Relaxed structures: amorphous SiO2/HfO2 with an oxide layer of 75% Ag and 25% La

Each slab has the added oxide between SiO2 below and HfO2 above. Learned potentials melted, quenched and relaxed it. DFT then relaxed only its middle, for up to 12 steps.

A slab (Ag6Hf24La2O102Si24), relaxed in r2SCAN:
158
Lattice="10.5 0 0 0 10.5 0 0 0 29" pbc="T T F"
O 7.792 6.409 5.371
O 9.318 0.576 5.485
O 6.5 4.325 5.524
O 5.131 6.697 5.479
O 0.735 9.336 5.509
O 4.4 3.028 5.561
O 9.634 3.344 5.655
O 1.735 3.892 5.746
O 7.236 1.981 5.81
O 2.828 7.731 5.768
Si 6.416 5.857 5.946
O 10.344 5.91 5.862
Si 8.843 1.992 6.145
Si 5.953 2.95 6.126
O 9.013 8.357 6.125
Si 9.833 9.723 6.221
Si 0.259 4.372 6.265
Si 9.035 6.769 6.327
Si 2.049 9.017 6.366
Si 3.193 3.701 6.474
O 2.794 10.474 6.473
Si 3.943 6.858 6.582
O 3.531 5.275 6.955
O 3.059 2.506 7.597
O 6.294 5.914 7.575
O 9.304 1.963 7.714
O 5.747 2.725 7.715
Si 2.815 0.906 7.826
O 4.352 7.884 7.818
O 1.593 8.544 7.849
O 9.842 10.011 7.821
O 0.318 4.396 7.893
O 8.743 6.346 7.899
Si 10.226 0.905 8.548
O 1.346 0.961 8.517
O 3.918 0.04 8.711
Si 7.461 5.685 8.677
O 7.516 4.09 8.994
Si 4.253 8.949 9.081
Si 6.273 3.011 9.223
Si 0.691 5.022 9.327
O 1.203 6.536 9.257
Si 1.514 8.086 9.382
O 5.651 8.825 9.908
O 7.141 6.586 9.964
O 2.989 8.435 10.011
O 9.728 0.66 10.066
O 4.889 3.219 10.084
O 7.083 1.981 10.205
O 1.858 4.289 10.187
O 9.813 4.929 10.15
O 0.375 8.785 10.289
O 8.2 8.965 10.632
Si 6.87 8.014 10.662
Si 9.643 9.706 10.806
O 4.247 0.888 11.536
Si 4.482 2.486 11.533
Si 7.328 2.513 11.744
Si 9.589 4.666 11.73
Si 1.961 4.245 11.827
O 8.215 3.835 11.881
O 3.142 3.18 12.138
O 6.42 7.669 12.17
O 0.415 3.838 12.267
O 5.861 2.76 12.415
O 9.358 6.093 12.409
O 9.937 10.008 12.386
O 8.117 1.375 12.518
O 2.29 5.611 12.617
Ag 3.066 9.898 12.597
Ag 5.869 10.332 12.605
Ag 0.332 7.498 13.005
Si 8.876 0.277 13.403
O 4.941 5.781 13.562
Si 5.84 7.117 13.599
O 7.721 9.707 13.755
O 2.111 8.403 13.867
Hf 3.166 6.629 14.129
O 4.671 8.148 14.098
Ag 9.181 5.655 14.421
O 9.691 0.916 14.631
O 6.979 7.045 14.755
Ag 4.603 10.253 15.098
O 9.727 8.502 15.447
La 0.976 9.902 15.373
Ag 9.179 2.895 15.525
Hf 7.836 8.672 15.541
O 2.898 5.912 15.964
O 6.683 10.269 16.144
O 2.849 0.505 16.207
O 8.831 5.145 16.331
La 6.49 4.77 17.319
O 4.334 3.634 17.612
O 7.685 8.361 17.586
O 1.372 9.288 17.709
O 8.259 3.264 17.776
Hf 2.977 5.148 17.806
O 4.497 8.887 17.834
O 1.084 4.167 17.891
Hf 6.327 9.969 18.049
Hf 3.081 10.406 18.042
Hf 9.639 4.973 18.102
O 4.858 6.075 18.344
O 4.923 0.902 18.43
O 10.172 6.833 18.624
O 7.862 5.804 18.903
O 10.162 1.49 19.031
O 2.503 6.712 19.03
O 7.527 0.532 19.11
O 2.598 1.46 19.208
Hf 1.038 8.155 19.298
Hf 8.334 2.225 19.445
Hf 4.489 2.626 19.354
Hf 1.079 2.734 19.427
Hf 4.383 7.66 19.401
Hf 8.272 7.688 19.364
O 6.319 3.403 19.758
O 6.315 8.592 19.802
O 2.914 3.935 19.874
O 9.827 3.904 19.928
O 9.786 8.976 19.939
O 2.877 9.117 19.902
O 1.091 2.565 21.54
O 4.588 2.566 21.54
O 8.089 2.566 21.541
O 1.091 7.816 21.532
O 4.591 7.817 21.532
O 8.092 7.817 21.533
O 1.091 5.092 21.73
O 4.588 5.091 21.727
O 8.089 5.093 21.729
O 1.09 10.343 21.729
O 4.596 10.345 21.728
O 8.094 10.346 21.726
Hf 2.839 3.974 22.022
Hf 6.338 3.977 22.019
Hf 9.839 3.977 22.021
Hf 2.843 9.229 22.012
Hf 6.344 9.229 22.013
Hf 9.841 9.228 22.015
Hf 1.091 1.312 23.123
Hf 4.593 1.312 23.122
Hf 8.092 1.312 23.123
Hf 1.092 6.564 23.117
Hf 4.59 6.565 23.115
Hf 8.091 6.565 23.117
O 2.844 0.163 23.542
O 6.346 0.165 23.544
O 9.839 0.164 23.547
O 2.838 2.605 23.498
O 6.336 2.609 23.495
O 9.843 2.607 23.495
O 2.841 5.415 23.547
O 6.338 5.419 23.541
O 9.84 5.417 23.544
O 2.839 7.857 23.485
O 6.341 7.86 23.487
O 9.843 7.858 23.489

A slab (Ag6Hf24La2O102Si24), relaxed in r2SCAN:
158
Lattice="10.5 0 0 0 10.5 0 0 0 29" pbc="T T F"
O 3.676 7.601 5.371
O 3.082 10.198 5.505
O 5.307 5.463 5.586
O 2.122 2.226 5.668
O 2.661 4.949 5.661
O 0.123 4.007 5.863
O 5.762 9.239 5.878
Si 3.829 6.07 5.968
O 0.396 0.261 6.096
O 7.866 4.524 6.12
O 7.292 7.121 6.111
Si 4.127 9.036 6.05
Si 1.979 0.696 6.244
O 8.884 2.026 6.221
Si 1.704 3.715 6.224
O 8.358 9.813 6.175
Si 9.169 3.607 6.545
Si 6.698 5.622 6.467
Si 7.172 8.71 6.544
Si 9.377 0.523 6.673
O 3.804 6.419 7.551
O 4.008 9.13 7.667
O 2.336 0.606 7.838
O 1.901 3.538 7.827
O 6.119 5.39 8.019
O 9.402 3.874 8.13
O 7.287 8.563 8.178
O 9.405 0.626 8.3
O 8.967 6.445 8.414
Si 4.685 5.792 8.742
Si 3.455 10.267 8.662
Si 9.754 5.168 9.035
O 0.86 5.498 9.087
Si 8.414 7.812 9.088
O 4.608 0.813 9.185
Si 2.042 4.345 9.202
O 7.253 0.552 9.446
O 3.626 4.733 9.392
Si 8.817 0.134 9.7
O 9.254 9.014 9.736
O 4.997 6.876 9.869
O 2.922 9.653 10.071
Si 5.888 0.936 10.18
O 1.725 3.337 10.431
O 7.533 7.191 10.407
O 9.284 4.921 10.543
O 5.934 2.458 10.775
O 9.386 0.793 11.022
Si 6.12 6.675 11.014
Ag 9.309 2.885 11.054
O 5.822 10.31 11.344
O 6.008 5.092 11.49
Si 2.597 10.03 11.624
O 2.502 1.161 11.804
Si 2.378 2.79 11.807
Si 5.454 3.574 11.86
O 3.835 3.483 11.985
Ag 9.469 6.498 12.065
O 1.349 9.164 12.081
O 5.62 7.701 12.182
Si 5.405 9.282 12.49
O 3.821 9.641 12.724
Ag 1.641 7.247 12.835
Ag 9.936 10.064 12.778
O 1.421 3.186 13.039
O 6.004 3.104 13.317
O 8.287 7.68 13.634
O 6.293 9.583 13.815
O 9.935 4.875 13.895
Si 0.925 4.3 14.144
O 2.004 5.54 14.074
Si 7.61 8.866 14.492
O 5.949 5.325 14.699
Si 5.895 3.712 14.837
O 8.727 10.037 14.768
O 1.277 0.249 14.872
Ag 4.659 6.967 14.965
La 8.27 5.823 15.168
La 3.343 0.591 15.252
O 4.591 3.099 15.618
O 7.33 3.382 15.609
O 0.931 3.535 15.581
Ag 1.691 7.016 15.571
O 3.999 8.851 15.657
O 7.223 8.16 15.896
Hf 10.276 10.239 15.978
O 0.799 8.554 16.801
O 10.078 1.407 17.076
O 8.806 6.689 17.329
O 2.623 2.092 17.369
Hf 0.803 3.141 17.496
O 2.796 10.165 17.499
O 5.902 2.001 17.596
Hf 7.55 3.203 17.628
O 9.436 4.121 17.58
O 2.5 4.611 17.556
O 6.012 4.561 17.608
Hf 4.308 8.793 17.596
O 6.043 9.851 17.605
Hf 4.256 3.306 17.707
O 9.176 9.597 17.669
Hf 7.586 8.34 17.944
O 5.598 7.315 18.134
O 2.72 7.628 18.434
Si 1.187 8.317 18.357
Hf 9.532 0.537 19.045
O 7.944 1.716 19.005
Hf 9.356 5.691 18.99
O 0.505 6.975 19.012
Hf 6.024 0.646 19.124
Hf 2.608 0.803 19.112
O 0.759 1.713 19.243
Hf 2.313 5.706 19.15
Hf 6.11 5.762 19.208
O 4.237 1.972 19.372
O 0.891 9.554 19.409
O 7.705 4.395 19.524
O 0.716 4.485 19.512
O 4.207 4.789 19.521
O 7.767 6.971 19.523
O 7.666 9.74 19.633
O 4.285 9.82 19.578
O 2.486 0.376 21.235
O 5.986 0.379 21.23
O 9.477 0.378 21.232
O 2.488 5.628 21.24
O 5.991 5.63 21.242
O 9.48 5.629 21.244
O 2.491 3.099 21.429
O 5.987 3.102 21.434
O 9.486 3.102 21.432
O 2.49 8.349 21.431
O 5.992 8.348 21.434
O 9.488 8.348 21.431
Hf 0.739 4.215 21.721
Hf 4.239 4.215 21.722
Hf 7.737 4.219 21.725
Hf 0.738 9.464 21.717
Hf 4.241 9.463 21.715
Hf 7.739 9.465 21.715
Hf 2.488 1.626 22.819
Hf 5.987 1.625 22.818
Hf 9.485 1.628 22.818
Hf 2.49 6.878 22.823
Hf 5.991 6.878 22.828
Hf 9.488 6.879 22.827
O 0.731 0.331 23.188
O 4.241 0.329 23.188
O 7.734 0.332 23.19
O 0.739 2.772 23.241
O 4.236 2.771 23.248
O 7.737 2.774 23.248
O 0.74 5.582 23.195
O 4.239 5.581 23.197
O 7.736 5.582 23.206
O 0.739 8.024 23.246
O 4.24 8.023 23.246
O 7.742 8.027 23.25

A slab (Ag6Hf24La2O102Si24), relaxed in r2SCAN:
158
Lattice="10.5 0 0 0 10.5 0 0 0 29" pbc="T T F"
O 2.317 4.683 5.321
O 4.77 3.497 5.514
O 10.159 4.002 5.483
O 4.715 6.122 5.592
O 7.372 3.883 5.873
Si 3.841 4.795 5.913
O 1.594 2.268 6.095
Si 1.159 3.825 6.11
O 6.919 7.622 6.125
O 6.469 1.469 6.347
Si 6.066 3.047 6.397
Si 8.874 3.632 6.435
O 2.811 0.039 6.467
O 8.157 9.908 6.468
Si 5.41 7.195 6.602
O 8.982 2.022 6.728
O 4.389 8.449 6.67
O 9.612 7.793 6.882
Si 7.846 0.887 7.024
Si 8.081 8.376 7.009
Si 2.26 1.358 7.244
Si 3.17 9.232 7.36
O 3.602 4.779 7.513
O 1.856 8.238 7.527
O 1.033 4.197 7.696
O 8.996 4.578 7.758
O 5.712 3.369 7.969
Si 0.318 7.854 8.003
O 3.384 2.216 8.056
O 5.585 6.609 8.117
O 1.217 0.791 8.346
Si 4.162 3.597 8.455
O 7.768 0.681 8.61
Si 10.361 4.846 8.61
O 7.567 8.204 8.569
O 3.718 9.927 8.737
O 0.245 6.421 8.776
O 10.392 9.069 8.979
Si 6.444 7.324 9.268
Si 0.579 10.446 9.601
O 3.967 3.994 10.018
Si 8.267 1.082 10.075
O 10.201 4.267 10.12
O 7.102 6.126 10.096
O 5.588 8.382 10.081
O 9.828 0.792 10.182
Si 4.197 9.236 10.165
O 8.108 2.67 10.386
Ag 1.845 6.469 10.467
O 3.208 8.155 10.772
O 1.634 10.285 10.763
Ag 2.559 1.707 11.041
O 4.717 0.006 11.073
O 7.411 0.248 11.142
Si 9.121 3.628 11.2
Si 4.055 4.476 11.61
Si 6.982 5.719 11.645
O 8.239 4.753 11.945
O 5.552 5.017 11.902
Si 6.058 0.135 11.996
O 2.841 5.372 12.138
O 9.904 2.888 12.392
O 3.89 3.09 12.462
O 7.203 7.042 12.5
Ag 2.37 8.697 12.607
O 5.891 1.482 12.894
O 6.2 9.426 13.021
O 3.393 0.83 13.438
O 0.677 0.973 13.549
Si 4.509 2.026 13.527
Si 6.555 7.985 13.64
Si 10.369 2.377 13.868
O 5.167 7.331 14.147
Si 2.039 0.555 14.284
O 0.904 3.401 14.543
La 1.776 5.453 14.507
O 2.028 9.429 14.62
O 7.634 8.152 14.822
O 9.206 2.022 14.963
O 4.685 2.554 15.018
Ag 7.78 3.659 15.276
O 6.93 5.613 15.541
Ag 8.778 10.358 15.5
O 10.214 5.944 15.649
O 3.617 5.534 15.736
O 2.263 1.15 15.76
Hf 5.205 6.577 15.947
Hf 8.516 6.805 16.156
O 4.401 8.464 16.514
Hf 2.744 9.587 16.535
O 9.488 8.573 16.625
Hf 4.136 2.499 16.965
O 4.128 0.44 17.418
La 0.236 2.159 17.448
O 2.416 3.503 17.42
O 5.683 3.628 17.512
O 6.602 7.633 17.517
O 1.807 8.035 17.534
O 6.859 0.326 17.587
O 1.55 0.125 17.872
Ag 0.206 5.65 17.874
O 8.284 5.646 17.979
Hf 5.582 9.385 17.969
Hf 0.017 9.049 18.267
O 8.634 2.663 18.383
O 9.623 0.28 18.638
Hf 7.134 3.963 18.81
O 3.803 5.816 18.983
Hf 7.82 0.82 19.226
O 3.872 2.312 19.173
O 9.492 7.714 19.227
O 3.917 9.149 19.237
Hf 2.793 4.121 19.345
Hf 7.62 7.231 19.3
Hf 2.704 7.447 19.348
Hf 2.799 0.609 19.404
O 1.367 2.178 19.714
O 1.377 5.67 19.742
O 6.75 9.204 19.7
O 6.56 2.264 19.848
O 6.542 5.63 19.859
O 1.367 9.095 19.893
O 2.537 0.438 21.442
O 7.789 0.431 21.45
O 2.535 3.94 21.446
O 7.786 3.937 21.449
O 2.531 7.447 21.444
O 7.783 7.436 21.448
O 0.012 0.439 21.637
O 5.263 0.438 21.642
O 0.01 3.94 21.638
O 5.263 3.938 21.643
O 0.007 7.441 21.637
O 5.258 7.438 21.64
Hf 1.128 2.189 21.927
Hf 6.378 2.188 21.935
Hf 1.124 5.692 21.928
Hf 6.375 5.69 21.934
Hf 1.127 9.19 21.926
Hf 6.376 9.188 21.933
Hf 3.79 0.437 23.027
Hf 9.045 0.435 23.029
Hf 3.791 3.938 23.03
Hf 9.043 3.937 23.03
Hf 3.788 7.44 23.028
Hf 9.04 7.438 23.03
O 2.499 2.191 23.399
O 7.752 2.19 23.405
O 2.495 5.694 23.399
O 7.749 5.69 23.404
O 2.498 9.194 23.399
O 7.749 9.187 23.406
O 4.939 2.188 23.456
O 10.191 2.187 23.45
O 4.936 5.689 23.456
O 10.189 5.689 23.453
O 4.938 9.186 23.455
O 10.191 9.189 23.453

A slab (Ag6Hf24La2O102Si24), relaxed in r2SCAN:
158
Lattice="10.5 0 0 0 10.5 0 0 0 29" pbc="T T F"
O 1.498 8.148 5.292
O 4.139 8.991 5.422
O 9.318 9.075 5.394
O 3.448 6.298 5.712
O 6.758 9.815 5.662
Si 2.994 7.885 5.895
Si 0.307 8.926 6.083
O 0.81 10.486 6.187
Si 5.265 9.789 6.348
Si 8.231 9.89 6.32
O 5.073 0.924 6.522
O 8.931 0.849 6.712
O 4.364 3.748 6.753
O 0.397 2.699 6.965
Si 3.603 5.219 6.973
Si 0.012 1.104 7.075
Si 4.455 2.186 7.36
O 2.082 4.79 7.404
O 2.825 8.132 7.503
O 10.45 8.149 7.502
O 2.952 1.601 7.558
O 5.263 8.869 7.726
O 8.076 9.159 7.753
Si 1.056 3.74 8.073
O 4.382 6.175 8.081
O 8.307 6.559 8.173
Si 9.045 8.014 8.331
Si 4.171 7.804 8.361
O 0.596 0.721 8.573
O 5.297 2.321 8.759
Si 2.056 1.378 8.891
O 6.665 4.502 8.874
O 10.365 4.466 8.88
O 1.79 2.916 9.306
Si 7.399 5.895 9.384
Si 5.769 3.482 9.772
O 2.876 0.425 9.91
O 3.954 8.374 9.853
O 9.403 8.355 9.916
O 6.492 7.054 10.005
O 8.943 2.588 10.188
Si 9.531 4.098 10.217
O 4.413 4.121 10.375
O 8.452 5.27 10.462
O 1.476 8.831 10.508
Si 2.946 9.453 10.612
O 6.531 2.862 11.044
O 7.493 0.412 11.083
O 2.347 5.491 11.082
Si 0.052 8.346 11.073
La 6.236 9.011 11.201
Si 7.871 1.947 11.264
O 0.034 4.207 11.472
Si 3.514 4.495 11.635
O 0.195 6.841 11.621
Si 0.935 5.469 11.887
O 3.77 9.548 11.987
O 2.756 3.247 12.413
O 10.274 9.226 12.411
O 4.354 5.347 12.723
O 8.456 2.271 12.754
O 6.724 6.253 13.28
O 1.306 5.14 13.444
O 6.849 8.824 13.405
Si 1.759 3.559 13.688
Ag 2.835 10.28 13.697
O 0.371 2.704 13.808
Si 5.435 5.482 13.936
O 9.087 7.462 13.88
Ag 2.893 7.245 13.968
Si 10.136 8.701 13.97
Si 9.247 2.84 14.061
Si 7.473 7.469 14.062
Ag 7.366 0.281 14.335
O 5.804 4.099 14.619
O 8.644 4.202 14.671
O 1.019 8.249 14.709
O 9.607 9.899 14.894
O 4.746 6.482 15.043
O 2.581 3.448 15.058
O 8.866 1.844 15.313
O 2.012 0.605 15.377
O 7.227 7.315 15.648
Hf 7.179 3.555 15.989
Hf 0.097 0.71 16.127
O 1.815 6.105 16.117
O 6.066 1.896 16.185
La 3.789 1.538 16.6
Hf 1.814 4.306 16.746
Hf 1.557 7.946 16.725
O 0.683 2.559 16.831
Hf 5.547 7.01 16.864
Ag 8.987 7.255 16.919
Ag 6.838 0.134 17.1
O 3.561 8.139 17.119
O 6.456 5.173 17.224
O 0.909 9.822 17.427
O 6.583 8.61 17.714
O 3.439 4.028 17.8
O 9.444 0.852 17.927
O 8.048 3.34 17.855
O 0.292 4.689 18.078
O 0.223 7.358 18.142
O 3.873 0.085 18.303
Hf 9.945 2.803 18.517
O 4.958 6.75 18.839
Hf 3.728 8.751 19.119
Hf 7.296 4.734 19.191
O 8.008 6.579 19.243
O 2.43 6.781 19.343
Hf 0.226 10.297 19.34
O 0.764 1.676 19.514
Hf 3.784 5.181 19.495
Hf 7.29 8.372 19.546
Hf 0.629 5.921 19.606
Ag 3.089 1.598 19.837
O 9.089 4.061 20.018
O 5.516 4.174 19.974
O 1.957 9.35 19.979
O 9 9.313 19.96
O 1.966 4.38 20.073
O 5.479 9.07 20.093
O 0.25 0.177 21.672
O 3.735 0.17 21.666
O 7.255 0.172 21.671
O 0.251 5.426 21.666
O 3.751 5.423 21.669
O 7.233 5.425 21.671
O 0.245 2.903 21.869
O 3.744 2.893 21.853
O 7.239 2.899 21.859
O 0.25 8.149 21.858
O 3.748 8.146 21.861
O 7.251 8.149 21.869
Hf 1.998 4.017 22.15
Hf 5.49 4.019 22.154
Hf 8.992 4.014 22.152
Hf 1.998 9.267 22.152
Hf 5.498 9.261 22.15
Hf 9.001 9.268 22.158
Hf 3.742 1.43 23.247
Hf 7.242 1.433 23.249
Hf 0.25 6.683 23.249
Hf 0.246 1.431 23.255
Hf 3.747 6.679 23.253
Hf 7.246 6.678 23.255
O 1.994 0.139 23.627
O 5.492 0.139 23.614
O 9 0.14 23.629
O 1.999 5.389 23.621
O 5.492 5.387 23.632
O 8.995 5.389 23.618
O 1.999 2.581 23.678
O 5.489 2.579 23.678
O 8.988 2.58 23.677
O 1.997 7.831 23.679
O 5.496 7.829 23.68
O 9.002 7.829 23.681

A slab (Ag6Hf24La2O102Si24), relaxed in r2SCAN:
158
Lattice="10.5 0 0 0 10.5 0 0 0 29" pbc="T T F"
O 9.98 6.447 5.274
O 8.835 9.25 5.294
O 1.002 4.284 5.62
O 8.344 1.584 5.701
Si 9.176 7.733 5.912
O 3.7 4.014 6.037
O 8.813 4.104 6.015
O 4.013 0.08 6.075
O 2.123 1.965 6.141
Si 10.143 5.045 6.114
O 7.734 7.048 6.104
O 5.351 8.254 6.068
Si 8.335 0.041 6.223
O 6.27 3.27 6.286
Si 2.203 3.553 6.445
Si 7.845 2.907 6.536
O 1.362 9.98 6.499
O 6.756 10.362 6.563
Si 2.582 0.539 6.728
O 5.545 5.747 6.656
Si 5.262 9.753 6.692
Si 6.294 7.138 6.785
Si 5.084 4.227 6.854
O 10.095 8.07 7.209
O 9.394 0.018 7.478
Si 0.196 9.522 7.564
O 10.331 5.324 7.716
O 1.98 3.914 8.034
O 7.871 2.614 8.151
O 2.798 0.661 8.327
O 6.611 7.559 8.333
O 4.989 9.603 8.278
O 4.756 4.007 8.423
Si 0.583 4.335 8.763
O 10.26 2.956 8.936
O 0.914 9.46 9.013
Si 5.907 8.691 9.284
Ag 9.389 7.235 9.374
Si 8.745 2.721 9.494
Si 2.009 0.026 9.628
O 7.21 9.517 9.823
Si 4.998 4.49 9.968
O 0.955 5.28 10.012
O 6.287 5.449 10.199
O 8.359 1.384 10.308
O 8.463 4.051 10.336
O 3.612 5.184 10.318
O 5.621 0.918 10.495
O 5.006 8.095 10.467
O 3.103 9.815 10.535
O 1.134 0.966 10.609
Si 7.152 0.373 10.703
Si 2.244 5.748 10.935
O 2.445 7.365 10.912
O 5.336 3.326 11.045
Si 7.623 5.208 11.118
O 8.494 6.557 11.222
Si 3.615 8.467 11.277
O 3.166 2.124 11.439
Si 4.746 1.893 11.481
Si 1.69 1.63 12.016
O 7.332 0.025 12.271
O 1.961 5.186 12.395
O 0.598 2.619 12.647
O 7.34 4.664 12.606
O 3.852 8.701 12.828
O 5.125 1.329 12.983
Ag 8.967 7.482 13.077
Ag 10.417 4.887 13.178
O 2.014 0.664 13.273
Si 6.633 0.85 13.496
O 7.493 2.2 13.664
Ag 2.039 6.684 13.791
Si 7.439 3.804 13.985
La 3.533 10.161 14.645
O 8.911 4.105 14.66
O 6.507 10.309 14.716
O 6.134 4.181 14.834
O 9.213 8.614 14.85
La 0.298 1.921 14.955
O 2.302 7.953 15.378
O 2.576 4.743 15.617
O 1.336 10.457 15.681
O 4.635 1.774 15.831
Hf 4.369 3.897 15.783
O 8.92 1.038 15.936
Hf 0.446 8.739 15.907
Hf 7.934 9.707 16.076
Ag 8.507 5.064 16.51
O 4.645 5.821 16.674
Hf 2.618 6.485 16.894
O 9.661 9.466 17.337
O 6.954 8.35 17.375
O 0.814 7.531 17.48
O 7.106 0.33 17.638
O 0.457 1.867 17.66
O 7.022 2.764 17.684
O 4.167 3.337 17.656
Hf 5.263 1.528 17.849
O 3.795 8.014 17.764
O 3.195 0.761 17.958
Hf 8.831 1.53 18.067
Hf 5.732 6.818 18.07
O 7.439 5.649 18.191
Si 1.747 1.355 18.541
O 2.224 5.34 18.515
Ag 0.084 4.581 19.107
Hf 0.008 8.837 19.177
Hf 3.412 9.363 19.226
O 5.233 10.415 19.186
Hf 6.962 4.006 19.262
Hf 3.572 4.173 19.338
Hf 7.131 9.417 19.262
O 1.401 10.424 19.252
O 5.234 5.294 19.392
O 8.859 0.131 19.467
O 2.111 2.554 19.605
O 8.781 2.98 19.56
O 5.342 2.672 19.713
O 5.534 7.977 19.727
O 8.765 8.003 19.72
O 1.861 8.049 19.796
O 0.086 3.907 21.359
O 3.585 3.906 21.363
O 7.089 3.91 21.365
O 0.091 9.156 21.372
O 3.6 9.159 21.37
O 7.095 9.161 21.375
O 0.091 1.382 21.554
O 3.591 1.383 21.56
O 7.091 1.387 21.566
O 0.091 6.635 21.558
O 3.591 6.636 21.558
O 7.091 6.637 21.565
Hf 1.84 2.501 21.844
Hf 8.842 2.502 21.848
Hf 5.34 2.501 21.851
Hf 1.842 7.752 21.852
Hf 5.343 7.753 21.857
Hf 8.842 7.755 21.858
Hf 0.089 5.165 22.942
Hf 3.587 5.166 22.944
Hf 7.089 5.167 22.949
Hf 0.093 10.42 22.95
Hf 3.592 10.418 22.952
Hf 7.093 10.419 22.956
O 1.838 3.876 23.313
O 5.338 3.876 23.318
O 8.84 3.877 23.316
O 1.845 9.127 23.321
O 5.343 9.129 23.326
O 8.843 9.128 23.329
O 1.839 1.069 23.375
O 5.339 1.069 23.38
O 8.846 1.07 23.377
O 1.84 6.316 23.373
O 5.337 6.315 23.38
O 8.842 6.317 23.378

A slab (Ag6Hf24La2O102Si24), relaxed in r2SCAN:
158
Lattice="10.5 0 0 0 10.5 0 0 0 29" pbc="T T F"
O 6.786 10.088 5.403
O 1.712 0.873 5.531
O 9.535 0.22 5.608
O 4.285 0.281 5.596
O 4.627 8.132 5.662
O 4.343 5.45 5.91
O 7.779 2.079 5.963
O 3.583 2.873 5.955
O 2.183 6.984 5.978
Si 5.308 9.598 6.014
Si 8.001 0.454 6.141
Si 3.167 1.306 6.164
Si 0.483 0.132 6.343
O 9.868 6.897 6.287
Si 3.774 6.914 6.374
O 8.024 4.979 6.554
O 0.832 9.074 6.616
Si 4.42 4.039 6.738
Si 0.841 7.464 6.766
Si 7.532 3.424 6.886
O 5.934 3.531 6.945
Si 8.569 6.41 7.177
O 7.524 7.674 7.419
O 5.565 9.463 7.611
O 7.997 10.326 7.67
O 0.487 0.898 7.79
O 3.092 1.121 7.769
O 3.866 6.94 8.019
O 8.294 2.97 8.238
Si 7.041 9.083 8.172
O 3.903 4.361 8.252
O 1.005 6.893 8.29
Si 1.804 0.98 8.735
O 9.058 6.115 8.687
Si 3.947 5.738 9.125
Si 10.336 6.808 9.402
O 2.222 10.057 9.481
O 7.155 8.957 9.745
Si 8.114 2.564 9.807
O 1.322 1.881 10.014
O 5.269 6.131 10.018
O 10.089 8.318 9.989
O 6.621 2.001 10.095
O 9.194 1.399 10.15
O 4.43 0.644 10.328
O 2.793 5.606 10.258
O 4.208 8.488 10.434
O 0.211 5.865 10.628
Si 3.391 9.901 10.612
O 8.416 3.752 10.88
Si 0.079 1.444 10.997
Si 5.68 1.219 11.157
Si 4.969 7.269 11.171
Si 7.141 9.069 11.342
Si 10.105 8.919 11.505
O 0.219 10.422 11.607
O 6.474 10.45 11.82
Si 3.05 5.388 11.854
O 6.317 7.791 11.894
O 8.581 9.034 12.022
O 10.44 2.611 12.142
O 3.589 3.914 12.113
O 2.879 9.974 12.108
Si 0.27 6.117 12.218
O 4.083 6.548 12.326
Si 9.114 3.639 12.362
O 5.303 2.053 12.476
O 0.225 7.735 12.463
O 1.702 5.557 12.737
O 9.639 5.134 12.809
Si 4.353 3.086 13.296
O 8.24 3.107 13.56
O 3.241 2.278 14.156
O 5.179 4.089 14.215
La 2.806 10.35 14.295
Ag 6.488 9.618 14.396
Ag 8.242 1.317 14.548
O 4.532 8.861 14.799
O 0.696 1.02 15.066
La 1.23 3.268 15.06
Ag 5.525 5.943 15.23
O 1.246 8.816 15.291
O 0.386 5.473 15.41
O 8.438 9.955 15.5
Ag 6.515 3.41 15.698
Hf 10.436 10.054 16.142
Ag 9.108 4.691 16.32
Hf 0.932 7.069 16.359
O 9.691 8.101 16.593
Hf 4.362 8.515 16.761
O 2.909 7.021 16.937
O 6.107 7.207 16.881
Hf 7.764 8.583 17.012
O 3.125 10.033 17.063
O 6.018 9.77 17.243
O 1.336 3.253 17.267
O 7.795 3.334 17.309
O 0.605 10.306 18.027
O 0.766 6.695 18.321
O 8.123 6.955 18.298
O 8.284 10.056 18.312
O 4.442 8.092 18.834
O 4.467 5.502 18.915
Hf 6.07 6.686 19.006
Hf 2.68 10.342 19.005
O 4.448 0.788 19.148
Hf 0.885 3.291 19.132
Hf 2.801 6.704 19.09
Hf 8.133 3.295 19.224
Hf 6.173 10.366 19.155
O 9.74 1.996 19.302
Ag 4.389 3.233 19.317
O 9.762 4.586 19.312
Hf 9.625 6.679 19.529
Hf 9.759 10.409 19.558
O 1.776 1.504 19.781
O 7.062 1.577 19.775
O 1.913 4.938 19.824
O 7.043 4.996 19.793
O 6.725 8.514 19.84
O 2.11 8.565 19.793
O 9.948 8.528 20.019
O 3.193 3.271 21.421
O 8.444 3.267 21.418
O 3.193 6.77 21.42
O 8.442 6.766 21.418
O 3.193 10.268 21.42
O 8.442 10.266 21.419
O 0.664 3.267 21.617
O 5.915 3.266 21.615
O 0.665 6.769 21.615
O 5.914 6.767 21.613
O 0.665 10.269 21.616
O 5.914 10.267 21.614
Hf 1.777 1.518 21.904
Hf 7.027 1.517 21.9
Hf 1.778 5.02 21.904
Hf 7.028 5.017 21.9
Hf 1.779 8.519 21.903
Hf 7.027 8.518 21.901
Hf 4.442 3.267 23.006
Hf 9.69 3.266 23.004
Hf 4.441 6.766 23.004
Hf 9.69 6.766 23.004
Hf 4.441 10.266 23.005
Hf 9.691 10.266 23.005
O 0.336 1.516 23.428
O 3.144 1.52 23.378
O 5.586 1.517 23.427
O 8.393 1.52 23.376
O 0.334 5.017 23.426
O 3.144 5.024 23.38
O 5.586 5.016 23.426
O 8.393 5.019 23.377
O 0.336 8.517 23.428
O 3.144 8.52 23.379
O 5.587 8.516 23.424
O 8.393 8.518 23.376
